Relaxed structures from a DFT study of C on Al's site in Al7BN8 (Cm)

They can include metastable forms and reference structures, such as a clean host or a free molecule. Learned potentials proposed many of the starting structures, and made any amorphous part.

A periodic cell (Al41B6CN48, atomic moments summing to 0.6 μB), relaxed in r2SCAN:
96
Lattice="9.7657 0 0.0055 4.8829 -9.1373 0.0027 -0.0177 0 -10.5579" pbc="T T T"
Al -0.009 0 -10.557
Al 4.986 -6.074 -10.527
N 12.858 -6.124 -10.51
Al 9.869 -3.064 -10.523
N 7.975 -3.013 -10.512
N 3.322 0 -10.397
C 4.735 0 -10.021
N 10.232 -7.844 -9.661
Al 12.201 -7.663 -9.686
Al 7.318 -1.475 -9.688
N 5.35 -1.292 -9.666
N 5.502 -7.633 -9.63
Al 7.366 -7.625 -9.591
N 10.34 -4.666 -9.642
Al 2.466 -4.623 -9.645
N 5.456 -4.471 -9.645
Al 7.348 -4.516 -9.642
Al 2.483 -1.514 -9.594
N 10.384 -1.504 -9.627
Al 4.922 -7.604 -7.858
Al 4.924 -4.57 -7.861
Al 9.808 -4.568 -7.858
Al 9.804 -1.534 -7.854
N 7.893 -7.738 -7.76
Al 9.794 -7.656 -7.808
N 12.76 -7.499 -7.825
N 3.01 -4.696 -7.803
N 7.894 -4.445 -7.8
N 7.876 -1.643 -7.828
Al 4.912 -1.481 -7.811
N 3.012 -1.403 -7.763
N 5.514 -6.086 -7
Al 7.356 -6.083 -6.959
N 10.568 -6.102 -7.034
B 12.202 -6.097 -7.007
Al 2.473 -3.057 -6.963
N 10.398 -3.051 -6.997
N 5.685 -3.035 -7.037
B 7.319 -3.043 -7.009
N 0.799 0.001 -7.011
B 2.43 -0.001 -6.969
N 5.531 0 -6.957
Al 7.368 -0.002 -6.972
N 12.739 -6.095 -5.41
N 7.857 -3.045 -5.412
N 2.981 -0.001 -5.383
Al 4.875 -6.099 -5.269
Al 9.892 -6.085 -5.257
Al 5.01 -3.053 -5.259
Al 9.758 -3.039 -5.266
N 8.025 -0.001 -5.256
N 8.014 -6.086 -5.244
N 3.131 -3.053 -5.247
Al 0.136 0 -5.242
Al 4.885 -0.001 -5.24
N 10.384 -7.617 -4.371
Al 12.266 -7.647 -4.358
N 5.497 -4.597 -4.355
Al 7.38 -4.595 -4.356
Al 2.497 -4.544 -4.359
N 10.38 -4.541 -4.352
N 5.501 -1.52 -4.372
Al 7.384 -1.493 -4.36
N 5.52 -7.588 -4.349
Al 7.398 -7.583 -4.342
Al 2.515 -1.556 -4.344
N 10.402 -1.548 -4.347
Al 5.006 -7.63 -2.561
Al 9.892 -7.638 -2.564
Al 9.849 -4.59 -2.567
Al 4.966 -4.546 -2.57
Al 5.008 -1.499 -2.566
Al 9.889 -1.506 -2.559
N 12.868 -7.713 -2.539
N 7.955 -7.487 -2.491
N 7.93 -4.699 -2.503
N 3.047 -4.441 -2.506
N 3.071 -1.653 -2.494
N 7.987 -1.427 -2.54
N 10.698 -9.136 -1.904
B 7.311 -0.002 -1.784
N 5.719 -6.08 -1.721
B 7.346 -6.089 -1.707
N 10.442 -6.103 -1.709
Al 12.284 -6.106 -1.702
B 2.462 -3.05 -1.71
N 10.601 -3.055 -1.717
N 5.559 -3.033 -1.71
Al 7.4 -3.033 -1.704
N 0.763 0.001 -1.675
Al 2.629 -0.001 -1.652
N 7.854 -6.095 -0.095
N 2.97 -3.044 -0.098
N 7.904 -0.001 -0.138
Al 9.739 -6.183 -0.022
Al 4.855 -2.955 -0.024

A periodic cell (Al41B6CN48, charge +1), relaxed in r2SCAN:
96
Lattice="9.7657 0 0.0055 4.8829 -9.1373 0.0027 -0.0177 0 -10.5579" pbc="T T T"
Al 4.928 -9.115 -10.541
Al 9.859 -9.064 -10.501
Al 9.713 -6.13 -10.493
N 12.993 -6.096 -10.534
N 7.99 -3.099 -10.539
Al 9.877 -3.049 -10.526
N 7.905 -8.844 -10.375
N 7.825 -6.3 -10.312
Al 2.5 -4.601 -9.652
Al 7.351 -1.557 -9.668
N 5.801 -7.618 -9.637
N 10.466 -7.579 -9.644
Al 12.302 -7.579 -9.646
C 7.394 -7.548 -9.606
Al 7.361 -4.575 -9.583
N 10.374 -4.598 -9.639
N 5.486 -4.515 -9.642
N 5.438 -1.509 -9.649
N 10.35 -1.489 -9.618
Al 2.453 -1.394 -9.591
N 7.889 -7.53 -8.187
Al 5.067 -7.626 -7.865
Al 9.795 -7.592 -7.938
Al 4.938 -4.578 -7.866
Al 9.822 -4.559 -7.86
Al 9.771 -1.571 -7.857
Al 4.94 -1.496 -7.853
N 12.886 -7.519 -7.825
N 3.026 -4.708 -7.797
N 7.902 -4.369 -7.774
N 7.869 -1.642 -7.811
N 2.999 -1.425 -7.747
Al 7.371 -6.057 -7.095
N 10.373 -9.092 -7.018
Al 12.234 -9.117 -7.005
N 5.54 -6.086 -7.008
N 10.588 -6.099 -7.036
B 12.223 -6.086 -7.008
Al 2.468 -3.099 -6.958
N 10.399 -3.055 -6.978
N 5.667 -3.031 -7.019
B 7.314 -3.033 -7.008
N 0.812 -0.075 -6.988
B 2.328 -0.317 -6.856
N 12.718 -6.095 -5.403
N 7.839 -3.03 -5.399
N 2.942 -0.054 -5.434
Al 4.85 -6.095 -5.307
N 7.998 -6.125 -5.348
Al 9.88 -6.102 -5.289
Al 4.982 -3.043 -5.261
Al 9.735 -3.047 -5.262
Al 4.862 0 -5.297
N 7.965 -0.006 -5.263
N 3.101 -3.05 -5.225
Al 0.062 -0.02 -5.247
Al 7.332 -7.605 -4.463
Al 7.35 -4.607 -4.457
N 5.46 -7.601 -4.388
N 10.337 -7.64 -4.359
Al 12.218 -7.647 -4.375
N 5.47 -4.6 -4.38
N 10.341 -4.56 -4.354
Al 2.458 -4.549 -4.356
N 5.45 -1.491 -4.352
Al 7.333 -1.494 -4.363
Al 2.464 -1.575 -4.304
N 10.351 -1.548 -4.33
Al 4.903 -7.631 -2.613
Al 9.828 -7.58 -2.58
N 7.882 -7.443 -2.6
N 7.88 -4.742 -2.572
Al 9.827 -4.584 -2.571
Al 4.911 -4.53 -2.607
Al 4.939 -1.508 -2.561
Al 9.809 -1.5 -2.552
N 12.764 -7.735 -2.525
N 3.004 -4.426 -2.506
N 7.891 -1.399 -2.515
N 3.017 -1.575 -2.448
B 7.231 -6.1 -2.091
N 5.712 -6.086 -1.825
N 5.526 -9.105 -1.719
N 10.551 -9.114 -1.711
B 12.216 -9.128 -1.706
N 10.391 -6.082 -1.673
Al 12.253 -6.086 -1.669
Al 7.354 -3.066 -1.706
B 2.425 -3.005 -1.681
N 5.517 -3.043 -1.723
N 10.563 -3.033 -1.728
Al 7.352 -9.024 -1.648
N 12.798 -9.131 -0.12
N 2.961 -2.973 -0.098
Al 5.159 -6.082 0
Al 4.864 -3.023 0

A periodic cell (Al41B6CN48, atomic moments summing to 0.5 μB), relaxed in r2SCAN:
96
Lattice="9.7657 0 0.0055 4.8829 -9.1373 0.0027 -0.0177 0 -10.5579" pbc="T T T"
Al 9.838 -9.071 -10.498
N 3.259 -6.118 -10.513
Al 5.217 -6.119 -10.523
Al 9.873 -3.06 -10.522
Al 4.866 -3.043 -10.548
N 8.002 -2.981 -10.545
Al 0.019 -0.02 -10.526
N 7.882 -8.973 -10.314
N 10.424 -7.552 -9.68
Al 7.396 -4.517 -9.694
Al 7.339 -1.521 -9.651
N 5.785 -7.729 -9.569
Al 12.279 -7.574 -9.649
Al 2.512 -4.634 -9.644
N 10.387 -4.607 -9.638
N 5.51 -4.523 -9.623
Al 2.446 -1.482 -9.562
N 5.431 -1.51 -9.63
N 10.355 -1.52 -9.596
C 7.222 -8.043 -9.352
N 7.891 -7.541 -8.207
Al 9.781 -7.592 -7.962
Al 4.958 -4.597 -7.86
Al 9.821 -4.581 -7.87
Al 5.024 -7.666 -7.823
N 12.858 -7.525 -7.809
N 3.039 -4.728 -7.785
N 7.904 -4.387 -7.821
N 7.871 -1.639 -7.8
Al 9.77 -1.592 -7.844
Al 4.937 -1.512 -7.835
N 2.993 -1.454 -7.698
Al 7.373 -6.078 -7.122
N 10.367 -9.096 -7.019
Al 12.228 -9.126 -6.99
N 5.539 -6.118 -7.002
N 10.587 -6.116 -7.034
B 12.226 -6.107 -6.998
N 10.402 -3.08 -6.974
N 5.671 -3.046 -7.008
B 7.321 -3.046 -7.018
Al 2.471 -3.14 -6.93
N 0.828 -0.107 -6.948
B 2.321 -0.399 -6.772
N 8.009 -6.148 -5.362
N 12.741 -6.114 -5.391
N 7.846 -3.047 -5.42
N 2.944 -0.087 -5.393
Al 4.876 -6.11 -5.284
Al 9.891 -6.115 -5.282
Al 9.744 -3.072 -5.255
Al 4.867 -0.015 -5.287
N 7.983 -0.015 -5.259
N 3.114 -3.067 -5.206
Al 4.995 -3.061 -5.243
Al 0.08 -0.034 -5.205
N 10.362 -7.659 -4.366
Al 12.243 -7.659 -4.354
N 5.486 -7.613 -4.362
Al 7.366 -7.6 -4.387
N 5.49 -4.614 -4.371
Al 7.375 -4.626 -4.441
N 10.379 -4.572 -4.362
Al 7.357 -1.506 -4.359
Al 2.489 -4.571 -4.333
Al 2.48 -1.601 -4.262
N 10.364 -1.576 -4.314
N 5.472 -1.505 -4.347
Al 4.959 -7.612 -2.573
Al 9.846 -7.591 -2.578
N 7.943 -7.491 -2.56
Al 4.962 -4.551 -2.578
N 7.93 -4.631 -2.633
Al 9.84 -4.58 -2.579
N 12.806 -7.739 -2.516
N 3.046 -4.43 -2.493
Al 4.958 -1.518 -2.548
Al 9.83 -1.503 -2.537
N 7.913 -1.372 -2.515
N 3.039 -1.6 -2.419
N 5.721 -6.077 -1.772
N 5.543 -9.117 -1.686
N 10.572 -9.124 -1.703
B 12.234 -9.124 -1.707
N 10.459 -6.085 -1.717
Al 12.303 -6.092 -1.662
B 7.369 -5.988 -1.729
B 2.45 -3.026 -1.668
N 5.547 -3.04 -1.708
Al 7.392 -3.041 -1.719
N 10.592 -3.038 -1.714
Al 7.376 -9.028 -1.617
N 7.877 -5.876 -0.312
N 12.787 -9.118 -0.105
N 2.983 -3.02 -0.073
Al 9.69 -6.084 -0.024

A periodic cell (Al41B6CN48, charge +1), relaxed in r2SCAN:
96
Lattice="9.7657 0 0.0055 4.8829 -9.1373 0.0027 -0.0177 0 -10.5579" pbc="T T T"
Al 4.945 -9.126 -10.54
Al 9.875 -9.077 -10.501
Al 5.092 -6.085 -10.535
Al 9.742 -6.136 -10.524
N 12.974 -6.097 -10.508
N 8.003 -3.079 -10.52
Al 4.859 -3.036 -10.539
Al 9.886 -3.048 -10.51
N 7.916 -8.851 -10.373
N 10.481 -7.584 -9.663
C 7.391 -7.53 -9.707
N 5.818 -7.614 -9.648
Al 12.313 -7.592 -9.638
Al 2.492 -4.608 -9.632
Al 7.375 -4.571 -9.608
N 10.361 -4.612 -9.628
N 5.502 -4.532 -9.622
Al 7.357 -1.556 -9.647
N 5.438 -1.515 -9.626
N 10.364 -1.489 -9.593
Al 2.462 -1.394 -9.56
N 7.954 -7.303 -8.373
Al 9.802 -7.568 -7.965
Al 5.099 -7.639 -7.856
N 12.911 -7.537 -7.822
N 3.037 -4.721 -7.784
Al 4.951 -4.587 -7.848
Al 9.822 -4.569 -7.845
N 7.906 -4.355 -7.777
N 7.875 -1.639 -7.789
Al 9.774 -1.584 -7.838
Al 4.951 -1.504 -7.827
N 3.003 -1.431 -7.7
Al 7.382 -6.034 -7.1
N 10.366 -9.076 -7.019
Al 12.24 -9.115 -6.991
N 5.555 -6.099 -6.992
N 10.606 -6.106 -7.027
B 12.239 -6.09 -6.988
N 10.411 -3.068 -6.964
N 5.678 -3.04 -6.999
B 7.325 -3.043 -6.996
N 0.848 -0.093 -6.956
Al 2.48 -3.131 -6.928
B 2.313 -0.433 -6.748
N 12.741 -6.115 -5.389
N 7.851 -3.061 -5.375
N 2.95 -0.089 -5.392
N 8.017 -6.151 -5.347
Al 4.877 -6.113 -5.282
Al 9.899 -6.122 -5.274
Al 4.876 -0.018 -5.284
N 7.979 -0.023 -5.253
N 3.12 -3.075 -5.203
Al 5.006 -3.068 -5.234
Al 9.746 -3.072 -5.243
Al 0.076 -0.031 -5.209
N 10.358 -7.663 -4.351
Al 12.241 -7.666 -4.354
N 5.482 -7.616 -4.359
Al 7.355 -7.608 -4.402
N 5.499 -4.623 -4.351
Al 7.383 -4.65 -4.385
Al 2.484 -4.574 -4.328
N 10.364 -4.58 -4.339
Al 2.481 -1.614 -4.264
N 10.368 -1.573 -4.315
N 5.473 -1.509 -4.342
Al 7.356 -1.516 -4.348
Al 4.938 -7.639 -2.579
Al 9.844 -7.609 -2.57
N 7.917 -7.5 -2.551
Al 4.957 -4.569 -2.572
Al 9.843 -4.601 -2.552
N 12.792 -7.755 -2.507
N 7.921 -4.748 -2.502
N 3.037 -4.445 -2.483
Al 4.967 -1.534 -2.547
Al 9.823 -1.521 -2.539
N 7.909 -1.412 -2.5
N 3.043 -1.618 -2.424
B 7.319 -6.163 -1.759
N 5.708 -6.116 -1.753
N 10.43 -6.105 -1.683
Al 12.279 -6.104 -1.663
N 5.539 -3.06 -1.698
Al 7.379 -3.08 -1.691
B 2.447 -3.026 -1.664
N 10.588 -3.05 -1.707
N 0.665 0 -1.711
N 5.698 -0.001 -1.704
B 7.355 -0.006 -1.697
Al 7.374 -9.072 -1.648
N 7.811 -6.27 -0.076
N 2.971 -2.982 -0.062
N 7.935 -0.004 -0.104

A periodic cell (Al41B6CN48, charge -1), relaxed in r2SCAN:
96
Lattice="9.7657 0 0.0055 4.8829 -9.1373 0.0027 -0.0177 0 -10.5579" pbc="T T T"
Al 9.812 -9.056 -10.501
N 7.87 -8.922 -10.484
C 7.068 -7.623 -10.502
Al 4.951 -6.071 -10.537
Al 9.726 -6.125 -10.521
N 12.864 -6.076 -10.505
N 7.99 -3.074 -10.525
Al 4.862 -3.02 -10.542
Al 9.883 -3.046 -10.53
N 5.73 -7.632 -9.788
Al 7.356 -1.543 -9.652
N 10.376 -7.577 -9.587
Al 12.236 -7.577 -9.612
Al 2.475 -4.564 -9.626
Al 7.354 -4.592 -9.62
N 10.355 -4.599 -9.636
N 5.476 -4.543 -9.639
N 5.45 -1.495 -9.648
N 10.352 -1.479 -9.625
Al 2.459 -1.373 -9.569
Al 5.169 -7.623 -7.915
Al 9.772 -7.645 -7.819
N 12.923 -7.505 -7.842
N 3.046 -4.689 -7.79
Al 4.963 -4.579 -7.848
Al 9.843 -4.572 -7.848
N 7.93 -4.464 -7.803
N 7.916 -1.643 -7.829
Al 4.963 -1.497 -7.843
Al 9.829 -1.537 -7.841
N 3.063 -1.401 -7.769
N 7.953 -7.791 -7.538
Al 12.31 -9.12 -6.99
N 5.579 -6.083 -7.005
Al 7.425 -6.125 -6.955
N 10.621 -6.106 -7.014
B 12.259 -6.08 -6.996
N 10.432 -3.052 -6.994
Al 2.509 -3.036 -6.965
N 5.705 -3.04 -7.026
B 7.351 -3.028 -7.011
N 0.842 -0.022 -7.001
N 5.583 -0.002 -6.973
B 7.386 -9.085 -6.933
N 7.863 -3.009 -5.496
N 12.784 -6.105 -5.409
Al 4.909 -6.105 -5.293
Al 9.762 -3.073 -5.268
Al 5.029 -3.041 -5.252
Al 0.14 -0.006 -5.258
N 2.986 -0.029 -5.29
Al 4.882 -0.003 -5.259
N 12.912 -9.133 -5.245
N 8.031 -6.054 -5.2
Al 9.911 -6.087 -5.25
N 3.157 -3.04 -5.241
Al 12.252 -7.642 -4.372
Al 2.557 -4.55 -4.364
N 5.512 -4.599 -4.36
N 10.473 -4.557 -4.385
Al 7.405 -4.512 -4.403
Al 7.393 -1.498 -4.36
N 5.497 -7.594 -4.35
Al 7.384 -7.568 -4.336
N 10.374 -7.635 -4.337
Al 2.486 -1.575 -4.326
N 10.36 -1.569 -4.344
N 5.513 -1.503 -4.337
N 8.116 -4.145 -2.803
Al 4.887 -7.665 -2.597
Al 9.814 -7.578 -2.562
Al 5.034 -4.585 -2.562
Al 9.865 -4.498 -2.621
Al 9.778 -1.562 -2.581
Al 4.97 -1.526 -2.559
N 12.755 -7.701 -2.514
N 7.908 -7.58 -2.499
N 3.086 -4.452 -2.495
N 3.054 -1.672 -2.478
N 7.87 -1.27 -2.48
N 0.617 -0.045 -1.758
N 10.548 -9.102 -1.697
B 12.2 -9.097 -1.72
N 5.671 -6.184 -1.708
Al 12.236 -6.062 -1.687
N 10.375 -6.047 -1.7
B 2.476 -3.01 -1.688
N 5.55 -3.043 -1.691
N 10.646 -3.025 -1.706
Al 7.392 -2.949 -1.717
Al 2.449 -0.052 -1.715
B 7.088 -6.803 -1.354
N 12.76 -9.107 -0.098
N 2.988 -2.971 -0.07
N 7.826 -6.281 0
Al 9.764 -0.013 -0.031

A periodic cell (Al104B15CN120, charge +1), relaxed in r2SCAN:
240
Lattice="9.7746 -9.1373 5.2844 -9.7746 -9.1373 -5.2844 4.8652 -9.1373 -10.5552" pbc="T T T"
N -1.861 -16.582 -13.603
Al 0.085 -22.872 -13.127
Al 0.059 -19.795 -13.107
Al -4.741 -16.794 -13.094
N -1.894 -19.729 -12.978
Al -2.404 -15.16 -12.382
N 0.807 -21.323 -12.284
N 0.586 -18.225 -12.314
N -4.225 -15.248 -12.282
N 0.791 -15.224 -12.327
B -2.58 -18.733 -12.025
N 2.981 -21.337 -10.675
N -1.939 -18.368 -10.687
N 2.958 -15.238 -10.687
N -1.91 -12.192 -10.685
Al -0.011 -18.294 -10.572
N 3.105 -18.281 -10.551
N -1.766 -15.286 -10.641
Al -4.889 -15.233 -10.561
Al 0.118 -15.246 -10.571
Al -0.013 -12.185 -10.563
N 3.263 -24.419 -10.505
Al 0.141 -21.35 -10.518
N 3.126 -12.191 -10.534
N 0.582 -16.794 -9.655
Al 2.474 -16.794 -9.652
Al -2.413 -16.739 -9.677
Al -2.384 -13.769 -9.687
N 0.589 -13.7 -9.655
Al 2.474 -13.686 -9.653
N 5.839 -25.995 -9.563
Al 2.548 -22.913 -9.641
N 5.517 -22.812 -9.62
N 0.607 -19.781 -9.645
Al 2.494 -19.778 -9.648
N 5.481 -19.816 -9.637
N -4.284 -16.742 -9.646
N 5.483 -16.728 -9.636
N -4.269 -13.742 -9.645
N 5.491 -13.739 -9.629
N 0.615 -10.693 -9.637
Al 2.492 -10.698 -9.645
N 5.481 -10.654 -9.598
Al 4.965 -22.857 -7.854
Al 0.085 -19.816 -7.853
Al 4.954 -19.788 -7.856
Al 9.841 -19.799 -7.853
Al 0.061 -16.751 -7.868
Al 4.947 -16.777 -7.857
Al -4.807 -13.686 -7.861
Al 0.063 -13.731 -7.87
Al 4.938 -13.733 -7.854
Al 0.067 -10.653 -7.86
N 3.053 -22.98 -7.775
N 7.922 -22.653 -7.823
N 7.922 -19.904 -7.8
N 3.036 -19.679 -7.802
N 3.028 -16.891 -7.811
Al 9.856 -16.738 -7.841
N -1.855 -16.641 -7.836
N 7.93 -16.626 -7.79
N 7.939 -13.867 -7.792
N -1.856 -13.849 -7.825
N 3.024 -13.601 -7.809
N 3.018 -10.814 -7.795
Al -4.814 -10.656 -7.838
Al 4.903 -10.747 -7.841
N -1.852 -10.535 -7.795
N 3.13 -7.558 -7.824
N -6.736 -10.727 -7.713
N 0.672 -21.326 -6.986
Al 2.511 -21.315 -6.962
N 5.701 -21.321 -7.011
B 7.345 -21.308 -7.02
N 10.431 -21.311 -6.991
N 0.821 -18.28 -7.019
B 2.452 -18.282 -6.999
N 5.542 -18.281 -6.988
Al 7.383 -18.274 -6.972
N 10.611 -18.273 -7.002
N 5.71 -15.252 -7.012
B 7.348 -15.27 -6.996
N -4.065 -15.225 -7.02
B -2.441 -15.224 -7.013
N 0.65 -15.242 -7.005
Al 2.49 -15.248 -6.989
N 10.467 -15.234 -6.967
N -4.23 -12.177 -6.987
Al -2.389 -12.191 -6.994
N 0.804 -12.196 -7.02
B 2.436 -12.197 -6.995
N 5.535 -12.23 -6.977
B -7.322 -12.143 -6.978
Al 2.505 -9.156 -6.988
N -4.096 -9.127 -6.987
B -2.423 -9.135 -6.978
N 0.667 -9.143 -6.995
Al 7.371 -12.301 -6.928
N 5.729 -9.248 -6.948
N 2.981 -18.276 -5.4
N 12.801 -18.275 -5.363
N 7.884 -15.252 -5.387
N -1.908 -15.23 -5.413
N 2.968 -12.182 -5.42
N -6.791 -12.131 -5.357
N -1.902 -9.142 -5.405
N 2.989 -6.085 -5.399
Al 0.139 -18.274 -5.257
Al 4.881 -18.278 -5.272
Al -0.007 -15.234 -5.286
N 3.135 -15.233 -5.267
Al 5.014 -15.243 -5.255
Al 9.781 -15.244 -5.261
Al -4.891 -12.174 -5.273
N -1.772 -12.179 -5.258
Al 0.108 -12.184 -5.263
Al 4.865 -12.213 -5.261
Al -9.726 -9.16 -5.263
Al 0 -9.142 -5.28
N 3.119 -9.145 -5.252
Al 0.149 -6.083 -5.257
N 3.144 -21.303 -5.228
Al 5.024 -21.317 -5.247
N 8.031 -18.285 -5.248
Al 9.907 -18.279 -5.248
N 8.031 -12.225 -5.221
Al 4.972 -9.168 -5.195
Al -4.764 -9.073 -5.222
N -6.763 -8.918 -5.004
Al 7.381 -19.774 -4.358
Al -2.384 -16.781 -4.37
N 5.511 -16.787 -4.358
Al 7.388 -16.799 -4.354
N 0.621 -16.726 -4.361
Al 2.506 -16.721 -4.362
N -4.268 -13.671 -4.355
Al -2.385 -13.678 -4.366
N 0.597 -13.732 -4.371
Al 2.48 -13.734 -4.399
N 5.514 -13.698 -4.36
Al -2.412 -10.685 -4.372
N 0.601 -10.641 -4.357
Al 2.478 -10.637 -4.363
Al -2.356 -7.564 -4.395
N 0.612 -7.639 -4.36
Al 2.491 -7.644 -4.364
N -4.213 -7.54 -4.424
N 0.63 -4.537 -4.35
N 0.627 -19.815 -4.341
Al 2.509 -19.806 -4.329
N 5.496 -19.771 -4.337
N 10.415 -16.736 -4.343
Al 12.294 -16.739 -4.349
N 10.431 -13.756 -4.347
Al 7.388 -13.717 -4.337
Al 7.371 -10.774 -4.289
N -4.329 -10.651 -4.348
N 5.492 -10.717 -4.331
Al -7.303 -10.63 -4.284
Al 2.506 -4.522 -4.348
C -7.36 -7.919 -4.128
Al -4.793 -7.574 -2.698
Al 9.856 -16.768 -2.569
Al 0.089 -16.748 -2.585
Al 4.97 -16.73 -2.584
N 3.049 -13.759 -2.6
Al 0.079 -13.686 -2.584
Al 4.959 -13.708 -2.587
Al 9.87 -13.703 -2.571
Al 0.062 -10.666 -2.578
Al 4.95 -10.653 -2.552
Al 0.077 -7.596 -2.58
Al 4.959 -7.621 -2.571
Al 0.081 -4.572 -2.577
Al -4.801 -4.532 -2.602
N -1.826 -16.887 -2.524
N 7.935 -16.886 -2.506
N 3.07 -16.631 -2.532
N -1.84 -13.578 -2.514
N 7.954 -13.589 -2.509
N -1.867 -10.776 -2.526
N 7.942 -10.792 -2.49
N 3.036 -10.507 -2.524
N 3.043 -7.719 -2.525
N -1.846 -7.481 -2.534
N -1.838 -4.693 -2.527
N 3.048 -4.414 -2.501
N 0.839 -15.215 -1.765
N 0.672 -18.251 -1.689
Al -2.321 -15.242 -1.673
N 5.563 -15.216 -1.736
Al 7.394 -15.227 -1.697
N 10.633 -15.238 -1.729
B 12.249 -15.189 -1.686
B 2.491 -15.125 -1.712
B -2.419 -12.194 -1.717
N 0.662 -12.174 -1.719
Al 2.507 -12.16 -1.718
N 5.726 -12.182 -1.727
B 7.353 -12.186 -1.691
Al -2.407 -9.119 -1.72
N 0.82 -9.131 -1.739
B 2.458 -9.129 -1.72
N 5.549 -9.133 -1.71
Al 7.391 -9.136 -1.695
B -2.421 -6.09 -1.743
N 0.664 -6.084 -1.714
Al 2.506 -6.075 -1.698
Al -2.371 -3.041 -1.708
N 0.832 -3.03 -1.721
Al 2.496 -18.172 -1.631
N 2.99 -15.05 -0.288
N 7.883 -12.18 -0.109
N 2.988 -9.114 -0.122
Al 0.335 -15.249 0.031
Al 4.826 -15.204 -0.041
N 8.056 -15.212 0.017
Al 0.018 -12.188 0.001
Al 5.021 -12.171 0.024
Al 9.783 -12.178 0.016
N 3.15 -12.122 0.004
Al 0.126 -9.136 0.015
Al 4.888 -9.128 0.009
N 8.035 -9.132 0.026
Al -0.002 -6.096 0
N 3.146 -6.076 0.027
Al 5.024 -6.085 0.027
Al 0.132 -3.06 0.029
N 5.503 -13.725 0.911
Al 7.381 -13.738 0.909
Al 2.539 -13.644 0.861
Al 2.5 -10.665 0.911
N 5.517 -10.623 0.926
Al 7.395 -10.622 0.917
Al 2.503 -7.572 0.914
N 5.51 -7.631 0.93
Al 2.507 -4.598 0.927
Al 9.865 -10.631 2.718
N 7.95 -10.524 2.766
B 7.375 -9.134 3.54
